Relaxed structures: Fm-3m NiSi2(110) on P-1 In4Sn3O12(001)

4 cells of NiSi2(110) on 2 of In4Sn3O12(001), with [1-1-2] along [010]; the film is strained by −1.7% and −4.9% in the plane and +3.2% along its normal. The learned potential PET-MAD placed the film on the substrate, for up to three pairs of terminations. DFT then relaxed up to 6 Å on each side of the interface, with the rest of the substrate held and the rest of the film rigid, and the same atoms of each slab alone.

The interface (32 In, 28 Ni, 96 O, 56 Si and 24 Sn atoms), relaxed in r2SCAN+rVV10:
236
Lattice="-1.011 6.1835 0 -12.3552 0 0 0 0 50.4" pbc="T T F"
O -7.908 5.146 6.606
O -1.73 5.146 6.606
O -10.549 0.513 6.861
O -4.371 0.513 6.861
In -9.637 5.996 6.994
In -3.459 5.996 6.994
O -8.449 2.102 7.407
O -2.271 2.102 7.407
Sn -10.434 2.302 7.782
Sn -4.256 2.302 7.782
O -10.886 4.237 7.933
O -4.708 4.237 7.933
In -12.871 5.463 8.223
In -6.693 5.463 8.223
O -11.987 1.51 8.802
O -5.81 1.51 8.802
O -9.058 6.157 9.076
O -2.88 6.157 9.076
Sn -7.702 1.959 9.321
Sn -1.524 1.959 9.321
O -7.365 3.924 9.675
O -1.188 3.924 9.675
O -9.685 2.463 9.782
O -3.507 2.463 9.782
In -10.014 4.613 10.077
In -3.836 4.613 10.077
O -11.844 5.729 10.292
O -5.666 5.729 10.292
In -11.041 1.469 11.144
In -4.863 1.469 11.144
O -7.017 1.75 11.254
O -0.84 1.75 11.254
Sn -12.975 4.428 11.616
Sn -6.798 4.428 11.616
O -8.795 5.096 11.736
O -2.617 5.096 11.736
O -11.133 3.585 11.781
O -4.955 3.585 11.781
O -9.492 1.538 12.733
O -3.315 1.538 12.733
O -11.831 0.026 12.779
O -5.653 0.026 12.779
Sn -7.66 0.689 12.881
Sn -1.483 0.689 12.881
O -7.43 3.447 13.327
O -1.252 3.447 13.327
In -9.604 3.617 13.391
In -3.426 3.617 13.391
O -9.826 5.559 14.161
O -3.649 5.559 14.161
In -10.676 0.572 14.473
In -4.499 0.572 14.473
O -10.948 2.712 14.738
O -4.77 2.712 14.738
O -7.05 1.214 14.807
O -0.872 1.214 14.807
Sn -12.858 3.192 15.247
Sn -6.68 3.192 15.247
O -12.632 5.202 15.626
O -6.454 5.202 15.626
O -8.615 3.563 15.872
O -2.437 3.563 15.872
In -8.811 5.768 16.061
In -2.633 5.768 16.061
O -9.643 0.825 16.38
O -3.465 0.825 16.38
O -12.04 2.927 17.133
O -5.862 2.927 17.133
Sn -9.952 2.673 17.186
Sn -3.774 2.673 17.186
In -11.936 5.586 17.669
In -5.759 5.586 17.669
O -6.827 0.025 17.85
O -0.65 0.025 17.85
O -10.047 4.69 17.846
O -3.869 4.69 17.846
O -10.704 1.329 18.743
O -4.527 1.329 18.743
O -8.496 2.848 18.747
O -2.318 2.848 18.747
In -6.606 1.951 18.924
In -0.429 1.951 18.924
Sn -8.591 4.865 19.406
Sn -2.413 4.865 19.406
O -12.68 4.611 19.46
O -6.503 4.611 19.46
O -7.889 0.529 20.212
O -1.711 0.529 20.212
In -9.732 1.77 20.532
In -3.554 1.77 20.532
O -9.928 3.975 20.721
O -3.75 3.975 20.721
O -12.088 2.336 20.967
O -5.911 2.336 20.967
Sn -11.863 4.346 21.346
Sn -5.685 4.346 21.346
O -10.482 0.14 21.786
O -4.304 0.14 21.786
O -7.595 4.826 21.855
O -1.417 4.826 21.855
In -6.855 0.782 22.12
In -0.678 0.782 22.12
O -8.716 1.979 22.432
O -2.539 1.979 22.432
In -8.939 3.92 23.202
In -2.761 3.92 23.202
O -11.113 4.09 23.266
O -4.935 4.09 23.266
Sn -9.871 0.665 23.712
Sn -3.694 0.665 23.712
O -11.879 1.328 23.814
O -5.701 1.328 23.814
O -9.05 6 23.86
O -2.873 6 23.86
O -7.385 3.92 24.757
O -9.754 2.431 24.864
O -3.56 2.467 24.864
Sn -5.573 3.095 24.919
O -1.233 3.962 24.859
Sn -11.737 3.119 24.982
O -11.518 5.831 25.412
O -5.361 5.935 25.442
In -7.526 6.007 25.402
In -1.325 6.067 25.446
O -6.719 1.767 26.231
O -0.536 1.79 26.321
In -8.563 2.916 26.548
In -2.368 3.022 26.548
O -8.855 4.99 26.636
O -5.048 3.727 26.831
O -11.165 3.601 26.945
O -2.643 5.205 26.926
Sn -10.668 5.546 27.315
Sn -4.632 5.651 27.35
O -9.545 1.382 27.642
O -3.485 1.522 27.611
In -5.631 2.046 28.037
O -12.539 5.924 28.077
O -6.559 6.036 28.139
In -11.798 1.986 28.233
O -7.585 2.993 28.628
O -1.591 3.312 28.598
Sn -1.817 5.27 29.105
O -9.498 5.547 29.113
O -3.832 5.684 29.243
Sn -7.608 4.886 29.48
In -2.721 1.756 29.632
In -8.759 1.424 29.685
O -4.707 2.999 29.653
O -0.675 1.067 29.769
O -10.591 2.695 29.835
O -6.346 1.776 31.055
Si -5.464 3.194 31.115
Si -10.529 2.571 31.488
Si -1.267 4.08 31.936
Ni -6.97 4.907 31.911
Si -11.489 0.003 32.136
Ni -9.28 0.547 32.113
Ni -0.33 1.958 32.054
Si -4.691 5.452 32.09
Si -7.035 0.788 32.201
Ni -3.5 3.507 32.199
Si -9.323 4.554 32.17
Si -2.623 1.438 32.254
Si -7.542 3.808 33.883
Si -6.407 6.034 33.915
Si -0.884 0.813 33.98
Si -4.272 2.356 34.002
Si -12.044 3.044 33.967
Si -10.88 5.512 33.993
Si -8.735 1.556 34.068
Si -3.027 4.582 34.08
Ni -13.133 5.037 34.097
Ni -3.17 0.335 34.171
Ni -6.474 1.82 34.184
Ni -9.824 3.524 34.198
Si -7.078 0.758 36.041
Si -2.577 1.47 36.023
Ni -0.332 1.895 36.005
Si -10.43 2.348 36.006
Si -5.89 3.002 36.014
Ni -3.628 3.448 36.044
Si -1.375 3.885 35.981
Ni -6.987 4.967 35.988
Si -4.749 5.4 36.041
Si -12.58 6.125 36.024
Ni -9.335 0.371 36.052
Si -9.231 4.589 36.053
Ni -3.147 0.35 37.968
Si -0.9 0.778 37.969
Si -8.737 1.468 37.969
Ni -6.489 1.896 37.968
Si -4.242 2.324 37.969
Si -12.078 3.014 37.969
Ni -9.83 3.442 37.968
Si -7.583 3.87 37.969
Si -3.064 4.56 37.969
Ni -0.817 4.988 37.968
Si -10.925 5.416 37.969
Si -6.406 6.106 37.969
Ni -9.325 0.351 39.897
Si -7.084 0.764 39.895
Si -2.552 1.482 39.894
Ni -0.311 1.897 39.897
Si -10.426 2.31 39.895
Si -5.893 3.028 39.894
Ni -3.652 3.443 39.897
Si -1.412 3.856 39.895
Si -9.235 4.574 39.894
Ni -6.994 4.989 39.897
Si -4.754 5.402 39.895
Si -12.576 6.12 39.894
Ni -3.146 0.351 41.74
Ni -6.488 1.897 41.74
Ni -9.829 3.443 41.74
Ni -0.816 4.989 41.74
Si -0.903 0.772 41.894
Si -8.73 1.476 41.892
Si -4.244 2.318 41.894
Si -12.072 3.022 41.892
Si -7.586 3.864 41.894
Si -3.058 4.568 41.892
Si -10.927 5.41 41.894
Si -6.4 6.114 41.892
Ni -9.323 0.352 43.732
Ni -0.309 1.898 43.732
Ni -3.651 3.444 43.732
Ni -6.993 4.989 43.732
Si -7.045 0.832 43.84
Si -2.583 1.417 43.842
Si -10.387 2.377 43.84
Si -5.925 2.963 43.842
Si -1.373 3.923 43.84
Si -9.266 4.508 43.842
Si -4.715 5.469 43.84
Si -12.608 6.054 43.842

The strained slab of Fm-3m NiSi2(110) alone (28 Ni and 56 Si atoms), relaxed in r2SCAN+rVV10:
84
Lattice="-1.011 6.1835 0 -12.3552 0 0 0 0 25.6" pbc="T T F"
Si -7.064 0.86 6.903
Si -2.586 1.429 6.903
Si -10.405 2.406 6.903
Si -5.928 2.975 6.903
Si -1.392 3.952 6.903
Si -9.269 4.521 6.903
Si -4.733 5.498 6.903
Si -12.611 6.067 6.903
Ni -9.332 0.372 6.984
Ni -0.318 1.918 6.984
Ni -3.66 3.463 6.984
Ni -7.001 5.009 6.984
Si -0.91 0.801 8.847
Si -8.741 1.489 8.847
Si -4.251 2.347 8.847
Si -12.082 3.035 8.847
Si -7.593 3.893 8.847
Si -3.068 4.581 8.847
Si -10.934 5.438 8.847
Si -6.41 6.127 8.847
Ni -3.154 0.372 8.978
Ni -6.496 1.918 8.978
Ni -9.837 3.464 8.978
Ni -0.824 5.01 8.978
Ni -9.332 0.372 10.856
Si -7.084 0.797 10.857
Si -2.567 1.493 10.857
Ni -0.319 1.918 10.856
Si -10.426 2.343 10.857
Si -5.908 3.039 10.857
Ni -3.66 3.464 10.856
Si -1.412 3.889 10.857
Si -9.25 4.585 10.857
Ni -7.002 5.01 10.856
Si -4.754 5.435 10.857
Si -12.591 6.131 10.857
Ni -3.155 0.372 12.8
Si -0.908 0.8 12.801
Si -8.744 1.49 12.801
Ni -6.496 1.918 12.8
Si -4.249 2.346 12.801
Si -12.085 3.036 12.801
Ni -9.838 3.464 12.8
Si -7.591 3.892 12.801
Si -3.072 4.582 12.801
Ni -0.824 5.01 12.8
Si -10.932 5.438 12.801
Si -6.413 6.128 12.801
Ni -9.332 0.373 14.729
Si -7.091 0.786 14.727
Si -2.559 1.504 14.726
Ni -0.318 1.919 14.729
Si -10.433 2.332 14.727
Si -5.9 3.05 14.726
Ni -3.66 3.465 14.729
Si -1.419 3.878 14.727
Si -9.242 4.596 14.726
Ni -7.001 5.011 14.729
Si -4.761 5.424 14.727
Si -12.584 6.142 14.726
Ni -3.153 0.373 16.572
Ni -6.495 1.919 16.572
Ni -9.836 3.465 16.572
Ni -0.823 5.011 16.572
Si -0.91 0.794 16.726
Si -8.738 1.498 16.724
Si -4.252 2.34 16.726
Si -12.079 3.044 16.724
Si -7.593 3.886 16.726
Si -3.066 4.59 16.724
Si -10.935 5.431 16.726
Si -6.407 6.136 16.724
Ni -9.331 0.374 18.564
Ni -0.317 1.92 18.564
Ni -3.658 3.466 18.564
Ni -7 5.011 18.564
Si -7.053 0.854 18.672
Si -2.591 1.439 18.674
Si -10.394 2.4 18.672
Si -5.932 2.985 18.674
Si -1.38 3.945 18.672
Si -9.274 4.53 18.674
Si -4.722 5.491 18.672
Si -12.615 6.076 18.674

The interface (32 In, 28 Ni, 96 O, 56 Si and 24 Sn atoms), relaxed in r2SCAN+rVV10:
236
Lattice="-1.011 6.1835 0 -12.3552 0 0 0 0 50.4" pbc="T T F"
O -12.134 0.258 6.557
O -5.957 0.258 6.557
O -9.467 1.635 6.688
O -3.29 1.635 6.688
Sn -7.613 1.059 7.091
Sn -1.435 1.059 7.091
O -7.353 3.173 7.288
O -1.175 3.173 7.288
In -9.416 3.551 7.595
In -3.239 3.551 7.595
O -9.763 5.561 7.897
O -3.585 5.561 7.897
In -10.771 0.534 8.131
In -4.594 0.534 8.131
O -10.947 2.676 8.689
O -4.769 2.676 8.689
O -7.054 1.22 9.059
O -0.876 1.22 9.059
Sn -12.81 3.22 9.22
Sn -6.633 3.22 9.22
O -12.556 5.202 9.458
O -6.379 5.202 9.458
O -8.636 3.621 9.778
O -2.459 3.621 9.778
In -8.941 5.779 10.038
In -2.764 5.779 10.038
O -9.719 0.814 10.227
O -3.541 0.814 10.227
Sn -9.963 2.646 11.098
Sn -3.785 2.646 11.098
O -12.031 3.021 11.11
O -5.853 3.021 11.11
In -11.96 5.579 11.539
In -5.782 5.579 11.539
O -6.827 0.025 11.755
O -0.65 0.025 11.755
O -10.047 4.69 11.751
O -3.869 4.69 11.751
O -10.704 1.329 12.648
O -4.527 1.329 12.648
O -8.496 2.848 12.652
O -2.318 2.848 12.652
In -6.606 1.951 12.83
In -0.429 1.951 12.83
Sn -8.591 4.865 13.312
Sn -2.413 4.865 13.312
O -12.68 4.611 13.365
O -6.503 4.611 13.365
O -7.889 0.529 14.118
O -1.711 0.529 14.118
In -9.732 1.77 14.437
In -3.554 1.77 14.437
O -9.928 3.975 14.626
O -3.75 3.975 14.626
O -12.088 2.336 14.873
O -5.911 2.336 14.873
Sn -11.863 4.346 15.251
Sn -5.685 4.346 15.251
O -10.482 0.14 15.691
O -4.304 0.14 15.691
O -7.595 4.826 15.76
O -1.417 4.826 15.76
In -6.855 0.782 16.026
In -0.678 0.782 16.026
O -8.716 1.979 16.338
O -2.539 1.979 16.338
In -8.939 3.92 17.108
In -2.761 3.92 17.108
O -11.113 4.09 17.171
O -4.935 4.09 17.171
Sn -9.871 0.665 17.617
Sn -3.694 0.665 17.617
O -11.879 1.328 17.719
O -5.701 1.328 17.719
O -9.05 6 17.765
O -2.873 6 17.765
O -7.41 3.953 18.717
O -1.232 3.953 18.717
O -9.748 2.441 18.763
O -3.57 2.441 18.763
Sn -11.755 3.104 18.865
Sn -5.578 3.104 18.865
O -11.525 5.862 19.311
O -5.347 5.862 19.311
In -7.521 6.032 19.374
In -1.343 6.032 19.374
O -6.732 1.79 20.144
O -0.555 1.79 20.144
In -8.593 2.986 20.456
In -2.416 2.986 20.456
O -8.865 5.126 20.722
O -2.688 5.126 20.722
O -11.144 3.628 20.791
O -4.967 3.628 20.791
Sn -10.775 5.607 21.231
Sn -4.597 5.607 21.231
O -9.538 1.433 21.609
O -3.36 1.433 21.609
O -12.71 5.978 21.856
O -6.532 5.978 21.856
In -11.895 1.999 22.045
In -5.717 1.999 22.045
O -7.56 3.239 22.364
O -1.382 3.239 22.364
O -9.957 5.342 23.117
O -3.78 5.342 23.117
Sn -7.869 5.087 23.17
Sn -1.692 5.087 23.17
In -8.843 1.818 23.652
In -2.665 1.818 23.652
O -6.953 0.921 23.83
O -0.776 0.921 23.83
O -10.922 2.44 23.834
O -4.745 2.44 23.834
O -8.605 3.772 24.719
O -12.6 5.224 24.729
O -6.356 5.225 24.676
O -2.446 3.744 24.755
In -10.682 4.387 24.888
In -4.475 4.366 24.951
Sn -5.495 1.088 25.32
O -9.592 0.754 25.376
Sn -11.683 1.06 25.369
O -3.464 0.88 25.55
O -11.996 2.916 26.215
O -5.69 2.886 26.278
In -7.467 4.16 26.456
In -1.457 4.225 26.546
O -6.751 0.104 26.611
O -0.717 0.194 26.63
O -10.045 4.79 26.979
O -3.936 4.843 27.048
Sn -8.671 0.564 27.235
O -8.616 2.605 27.345
Sn -2.619 0.619 27.43
O -2.442 2.664 27.667
O -10.625 0.877 27.814
In -10.777 3.104 27.916
In -4.62 3.193 28.23
O -4.469 1.017 28.384
O -6.609 4.108 28.59
O -12.951 4.339 28.574
O -7.702 0.814 29.071
O -1.542 0.788 29.207
In -11.899 0.138 29.29
Sn -8.136 2.842 29.48
In -6.831 6.08 29.563
O -11.502 2.43 29.717
Sn -1.642 2.844 29.664
O -3.558 3.607 30.032
O -6.592 2.461 31.129
O -10.46 4.368 31.102
Si -10.959 2.776 31.257
Ni -3.897 4.125 32.011
Si -11.88 0.585 32.096
Ni -0.754 2.556 32.137
Ni -7.29 5.64 32.127
Si -5.024 6.127 32.081
Ni -9.647 1.155 32.221
Si -7.415 1.386 32.218
Si -2.955 2.027 32.227
Si -6.14 3.729 32.184
Si -1.64 4.612 32.191
Si -9.602 5.272 32.19
Si -5.689 0.562 34.032
Si -4.489 2.987 33.992
Si -12.336 3.679 33.984
Si -7.886 4.519 34.016
Si -3.348 5.223 33.989
Si -11.2 6.131 34.04
Si -1.216 1.464 34.071
Si -9.039 2.22 34.069
Ni -6.74 2.573 34.144
Ni -1.086 5.69 34.149
Ni -3.462 0.976 34.237
Ni -10.106 4.182 34.208
Si -11.848 0.615 36.037
Si -7.351 1.454 36.03
Si -10.704 3.013 36.037
Si -6.173 3.688 36.045
Ni -3.918 4.108 36.02
Si -1.67 4.549 36.021
Ni -9.6 1.046 36.076
Si -2.839 2.133 36.063
Ni -0.598 2.579 36.057
Si -9.532 5.257 36.073
Ni -7.284 5.651 36.05
Si -5.037 6.062 36.084
Si -5.67 0.596 37.994
Ni -3.422 1.024 37.994
Si -1.176 1.452 37.994
Si -9.012 2.142 37.994
Ni -6.764 2.57 37.994
Si -4.517 2.998 37.994
Si -12.354 3.687 37.994
Ni -10.106 4.116 37.994
Si -7.859 4.544 37.994
Si -3.34 5.233 37.994
Ni -1.092 5.661 37.994
Si -11.2 6.09 37.994
Si -11.841 0.61 39.919
Ni -9.6 1.024 39.922
Si -7.359 1.438 39.92
Si -2.827 2.156 39.919
Ni -0.586 2.57 39.922
Si -10.701 2.984 39.92
Si -6.168 3.701 39.919
Ni -3.928 4.116 39.922
Si -1.687 4.53 39.92
Si -9.51 5.247 39.919
Ni -7.269 5.662 39.922
Si -5.029 6.075 39.92
Ni -3.421 1.025 41.766
Ni -6.763 2.571 41.766
Ni -10.104 4.117 41.766
Ni -1.091 5.662 41.766
Si -5.664 0.604 41.918
Si -1.178 1.445 41.919
Si -9.006 2.15 41.918
Si -4.519 2.991 41.919
Si -12.347 3.696 41.918
Si -7.861 4.537 41.919
Si -3.334 5.242 41.918
Si -11.203 6.083 41.919
Ni -9.598 1.025 43.758
Ni -0.585 2.571 43.758
Ni -3.926 4.117 43.758
Ni -7.268 5.663 43.758
Si -11.872 0.544 43.868
Si -7.321 1.505 43.865
Si -2.859 2.09 43.868
Si -10.662 3.051 43.865
Si -6.2 3.636 43.868
Si -1.648 4.597 43.865
Si -9.542 5.182 43.868
Si -4.99 6.143 43.865

The interface (32 In, 28 Ni, 96 O, 56 Si and 24 Sn atoms), relaxed in r2SCAN+rVV10:
236
Lattice="-1.011 6.1835 0 -12.3552 0 0 0 0 51.2" pbc="T T F"
O -8.247 0.141 6.742
O -2.07 0.141 6.742
Sn -8.162 1.909 7.488
Sn -1.984 1.909 7.488
O -10.046 2.599 7.516
O -3.868 2.599 7.516
O -7.559 3.777 7.638
O -1.381 3.777 7.638
In -9.957 4.721 7.919
In -3.779 4.721 7.919
O -11.799 5.727 8.298
O -5.621 5.727 8.298
In -11.055 1.475 9.082
In -4.878 1.475 9.082
O -7.025 1.602 9.123
O -0.847 1.602 9.123
Sn -12.955 4.452 9.48
Sn -6.777 4.452 9.48
O -8.795 5.099 9.648
O -2.618 5.099 9.648
O -11.161 3.542 9.743
O -4.983 3.542 9.743
O -9.461 1.539 10.6
O -3.283 1.539 10.6
O -11.831 0.039 10.709
O -5.654 0.039 10.709
Sn -7.656 0.647 10.835
Sn -1.478 0.647 10.835
O -7.441 3.483 11.233
O -1.264 3.483 11.233
In -9.606 3.615 11.289
In -3.429 3.615 11.289
O -9.839 5.556 12.083
O -3.661 5.556 12.083
In -10.676 0.572 12.388
In -4.499 0.572 12.388
O -7.05 1.214 12.722
O -0.872 1.214 12.722
O -10.948 2.712 12.653
O -4.77 2.712 12.653
Sn -12.858 3.192 13.162
Sn -6.68 3.192 13.162
O -12.632 5.202 13.541
O -6.454 5.202 13.541
O -8.615 3.563 13.787
O -2.437 3.563 13.787
In -8.811 5.768 13.976
In -2.633 5.768 13.976
O -9.643 0.825 14.295
O -3.465 0.825 14.295
O -12.04 2.927 15.048
O -5.862 2.927 15.048
Sn -9.952 2.673 15.101
Sn -3.774 2.673 15.101
In -11.936 5.586 15.584
In -5.759 5.586 15.584
O -6.827 0.025 15.765
O -0.65 0.025 15.765
O -10.047 4.69 15.761
O -3.869 4.69 15.761
O -10.704 1.329 16.658
O -4.527 1.329 16.658
O -8.496 2.848 16.662
O -2.318 2.848 16.662
In -6.606 1.951 16.839
In -0.429 1.951 16.839
Sn -8.591 4.865 17.321
Sn -2.413 4.865 17.321
O -12.68 4.611 17.375
O -6.503 4.611 17.375
O -7.889 0.529 18.127
O -1.711 0.529 18.127
In -9.732 1.77 18.447
In -3.554 1.77 18.447
O -9.928 3.975 18.636
O -3.75 3.975 18.636
O -12.088 2.336 18.882
O -5.911 2.336 18.882
Sn -11.863 4.346 19.26
Sn -5.685 4.346 19.26
O -10.482 0.14 19.701
O -4.304 0.14 19.701
O -7.595 4.826 19.77
O -1.417 4.826 19.77
In -6.855 0.782 20.035
In -0.678 0.782 20.035
O -8.716 1.979 20.347
O -2.539 1.979 20.347
In -8.939 3.92 21.117
In -2.761 3.92 21.117
O -11.113 4.09 21.181
O -4.935 4.09 21.181
Sn -9.871 0.665 21.627
Sn -3.694 0.665 21.627
O -11.879 1.328 21.729
O -5.701 1.328 21.729
O -9.05 6 21.775
O -2.873 6 21.775
O -7.41 3.953 22.726
O -1.232 3.953 22.726
O -9.748 2.441 22.772
O -3.57 2.441 22.772
Sn -11.755 3.104 22.874
Sn -5.578 3.104 22.874
O -11.525 5.862 23.32
O -5.347 5.862 23.32
In -7.521 6.032 23.384
In -1.343 6.032 23.384
O -6.732 1.79 24.154
O -0.555 1.79 24.154
In -8.593 2.986 24.466
In -2.416 2.986 24.466
O -8.865 5.126 24.731
O -2.688 5.126 24.731
O -11.144 3.628 24.8
O -4.967 3.628 24.8
Sn -10.758 5.625 25.202
Sn -4.63 5.608 25.241
O -9.502 1.424 25.646
O -3.387 1.417 25.672
O -12.679 6.005 25.782
In -11.919 2.039 26.012
In -5.702 2.008 26.034
O -6.554 5.979 26.006
O -1.472 3.259 26.423
O -7.602 3.15 26.469
Sn -1.725 5.167 26.966
O -3.76 5.149 27.057
O -9.977 5.292 27.084
Sn -7.938 5.002 27.227
O -0.817 0.991 27.617
In -8.928 1.757 27.763
In -2.736 1.794 27.785
O -10.961 2.538 27.764
O -4.865 2.383 27.897
O -7.078 0.751 28.142
O -12.918 5.232 28.678
O -6.533 4.91 28.77
O -8.829 3.72 28.912
In -4.518 4.405 28.873
In -10.848 4.553 28.879
O -2.69 3.482 29.106
Sn -11.779 1.277 29.232
O -3.526 0.396 29.291
Sn -5.434 0.919 29.336
O -9.878 0.575 29.367
O -11.823 3.137 30.157
O -1.032 0.822 30.372
O -5.442 2.757 30.456
In -7.487 3.911 30.503
In -1.332 4.216 30.458
O -7.17 6.095 31.019
Si -1.55 0.948 31.926
Si -4.984 2.659 32.15
Si -6.095 0.418 32.624
Si -9.596 1.718 32.73
Si -3.926 4.797 32.749
Ni -3.768 0.765 32.753
Ni -7.312 2.308 32.818
Ni -1.608 5.141 32.783
Si -11.75 5.768 32.782
Si -0.651 2.985 32.922
Ni -10.802 3.702 32.899
Si -8.62 4.139 32.857
Si -0.1 0.198 34.638
Ni -7.818 5.38 34.607
Si -5.527 5.775 34.56
Si -7.939 1.15 34.657
Si -3.38 1.799 34.714
Si -6.696 3.375 34.675
Si -2.244 4.127 34.697
Si -10.126 4.881 34.736
Ni -10.169 0.665 34.824
Si -11.299 2.596 34.772
Ni -4.479 3.794 34.846
Ni -1.16 2.166 34.967
Si -6.27 0.25 36.619
Si -8.393 4.223 36.605
Ni -4.042 0.637 36.721
Si -1.793 1.042 36.738
Si -9.582 1.784 36.702
Ni -7.349 2.236 36.688
Si -5.083 2.629 36.661
Si -0.548 3.328 36.737
Ni -10.638 3.773 36.72
Si -3.912 4.885 36.708
Ni -1.659 5.277 36.713
Si -11.784 5.722 36.685
Si -0.071 0.228 38.639
Ni -10.178 0.656 38.639
Si -7.931 1.084 38.64
Si -3.412 1.774 38.639
Ni -1.164 2.202 38.639
Si -11.273 2.63 38.64
Si -6.754 3.32 38.639
Ni -4.506 3.748 38.639
Si -2.259 4.176 38.64
Si -10.095 4.866 38.639
Ni -7.848 5.294 38.639
Si -5.601 5.722 38.64
Si -6.241 0.242 40.564
Ni -4 0.657 40.567
Si -1.76 1.07 40.566
Si -9.582 1.788 40.564
Ni -7.342 2.203 40.567
Si -5.101 2.616 40.566
Si -0.569 3.334 40.564
Ni -10.683 3.749 40.567
Si -8.443 4.162 40.566
Si -3.91 4.88 40.564
Ni -1.67 5.295 40.567
Si -11.784 5.708 40.566
Ni -10.177 0.657 42.411
Ni -1.163 2.203 42.411
Ni -4.505 3.749 42.411
Ni -7.846 5.295 42.411
Si -0.065 0.236 42.563
Si -7.934 1.078 42.564
Si -3.406 1.782 42.563
Si -11.275 2.624 42.564
Si -6.748 3.328 42.563
Si -2.261 4.17 42.564
Si -10.089 4.874 42.563
Si -5.603 5.715 42.564
Ni -3.999 0.658 44.403
Ni -7.34 2.204 44.403
Ni -10.682 3.75 44.403
Ni -1.668 5.295 44.403
Si -6.273 0.177 44.513
Si -1.721 1.138 44.51
Si -9.614 1.723 44.513
Si -5.062 2.683 44.51
Si -0.601 3.269 44.513
Si -8.404 4.229 44.51
Si -3.942 4.814 44.513
Si -11.745 5.775 44.51
